Relaxed structures: InAs/Hg0.375Cd0.625Se on InAs(110)

Each layer is strained to the substrate's lattice, and an alloy is one quasirandom cell.

Bulk Hg0.375Cd0.625Se, strained in its (110) plane (Hg0.375Cd0.625Se), relaxed in r2SCAN+rVV10:
{"group": "Pm", "cell": {"a": 8.607, "b": 8.746, "c": 12.172, "beta": 90.0}, "sites": [["Cd", "1a", 0.4992, 0, 0.4986], ["Cd", "1a", 0.4998, 0, 0.9997], ["Cd", "1a", 0.9998, 0, 0.0002], ["Cd", "1b", 0.5004, 0.5, 0.999], ["Cd", "2c", 0.25, 0.2496, 0.749], ["Cd", "2c", 0.2508, 0.2494, 0.2487], ["Cd", "2c", 0.7495, 0.2495, 0.2484], ["Hg", "1a", 0.0009, 0, 0.4985], ["Hg", "1b", 0.0006, 0.5, 0.4983], ["Hg", "1b", 0.0008, 0.5, 0.0002], ["Hg", "1b", 0.4993, 0.5, 0.4984], ["Hg", "2c", 0.7493, 0.2494, 0.7502], ["Se", "1a", 0.2499, 0, 0.1259], ["Se", "1a", 0.2518, 0, 0.6266], ["Se", "1a", 0.7487, 0, 0.6248], ["Se", "1a", 0.7497, 0, 0.1255], ["Se", "1b", 0.2498, 0.5, 0.6277], ["Se", "1b", 0.2528, 0.5, 0.1274], ["Se", "1b", 0.7482, 0.5, 0.1267], ["Se", "1b", 0.7501, 0.5, 0.6261], ["Se", "2c", 0.0001, 0.25, 0.3733], ["Se", "2c", 0.0017, 0.2485, 0.8764], ["Se", "2c", 0.4975, 0.2498, 0.8774], ["Se", "2c", 0.5002, 0.2481, 0.3748]]}

A superlattice of the two layers (32 As, 20 Cd, 12 Hg, 32 In and 32 Se atoms), relaxed in r2SCAN:
128
Lattice="8.6069 0 0 0 12.172 0 0 0 34.7051" pbc="T T T"
As 6.456 4.599 1.032
As 2.153 10.704 1.044
As 6.455 10.701 1.047
In 0 0.014 1.13
In 4.305 0.016 1.134
As 2.151 4.683 1.145
In 4.34 6.123 1.145
In 8.57 6.126 1.145
As 4.309 1.625 3.217
As 8.601 1.623 3.214
In 6.456 3.158 3.221
As 4.307 7.723 3.227
As 8.603 7.724 3.231
In 2.152 9.246 3.216
In 6.456 9.253 3.226
In 2.151 3.131 3.259
In 0 0.102 5.368
In 4.303 0.103 5.371
As 2.152 4.667 5.399
As 6.455 4.664 5.385
In 4.305 6.188 5.37
In 8.605 6.188 5.373
As 2.152 10.751 5.382
As 6.455 10.755 5.39
As 0 1.625 7.52
As 4.303 1.624 7.526
In 2.152 3.145 7.545
In 6.455 3.144 7.536
As 0 7.713 7.523
As 4.303 7.712 7.521
In 2.152 9.233 7.533
In 6.455 9.232 7.536
In 0 0.104 9.668
In 4.303 0.103 9.677
As 2.151 4.67 9.694
As 6.455 4.668 9.688
In 4.304 6.189 9.668
In 8.606 6.19 9.67
As 2.151 10.754 9.687
As 6.455 10.754 9.688
As 0 1.629 11.815
As 4.303 1.627 11.827
In 2.153 3.148 11.844
In 6.453 3.148 11.843
As -0.001 7.712 11.82
As 4.303 7.715 11.815
In 2.152 9.235 11.84
In 6.455 9.235 11.841
In 0 0.107 13.962
In 4.303 0.136 13.996
As 2.155 4.669 14.001
As 6.451 4.669 14.002
In 0 6.184 13.963
In 4.303 6.191 13.958
As 2.158 10.77 13.989
As 6.448 10.771 13.988
As 0 1.644 16.085
In 2.187 3.093 16.112
In 6.419 3.091 16.113
As -0.001 7.714 16.092
As 4.303 7.709 16.097
In 2.152 9.201 16.098
In 6.453 9.2 16.095
As 4.302 1.562 16.19
Hg 8.602 0.114 18.122
Hg 4.305 6.173 18.14
Hg 8.604 6.163 18.121
Se 2.152 4.507 18.336
Se 6.454 4.498 18.344
Se 2.136 10.581 18.345
Se 6.466 10.577 18.341
Cd 4.301 12.148 18.268
Se 4.325 1.377 20.517
Se 8.59 1.369 20.512
Hg 2.145 2.91 20.497
Cd 6.464 2.931 20.498
Se -0.001 7.482 20.48
Se 4.303 7.478 20.506
Cd 2.152 9.003 20.507
Cd 6.454 9.002 20.504
Se 2.16 4.449 22.672
Se 6.442 4.428 22.677
Cd 4.31 5.983 22.682
Hg 8.598 5.995 22.681
Se 2.156 10.523 22.674
Se 6.455 10.518 22.673
Cd 0.002 12.048 22.691
Cd 4.306 12.057 22.7
Se 4.324 1.379 24.878
Se 8.595 1.387 24.861
Hg 2.157 2.934 24.856
Cd 6.457 2.941 24.859
Se 4.302 7.491 24.855
Se 8.606 7.51 24.872
Cd 2.157 9.033 24.859
Cd 6.447 9.03 24.858
Se 6.457 4.421 27.049
Se 2.152 4.436 27.055
Hg 4.308 5.997 27.06
Hg 8.604 5.998 27.061
Se 2.164 10.515 27.05
Se 6.43 10.506 27.051
Cd 4.298 12.072 27.066
Hg 8.597 12.061 27.063
Hg 2.159 2.93 29.243
Cd 6.457 2.935 29.227
Cd 2.157 9.028 29.231
Cd 6.448 9.03 29.238
Se 4.324 1.375 29.256
Se 8.596 1.385 29.268
Se 4.303 7.49 29.272
Se 8.605 7.508 29.258
Se 2.166 4.418 31.446
Se 6.439 4.418 31.416
Hg 0.005 5.953 31.419
Cd 4.301 5.963 31.427
Se 2.155 10.517 31.419
Se 6.456 10.525 31.421
Cd 0.008 12.051 31.44
Cd 4.3 12.057 31.439
Se 0.016 1.442 33.601
Se 4.293 1.441 33.602
Se 4.305 7.526 33.599
Se 8.605 7.54 33.611
Cd 6.459 3.006 33.664
Cd 2.156 9.122 33.675
Cd 6.451 9.127 33.671
Hg 2.155 3.135 33.825
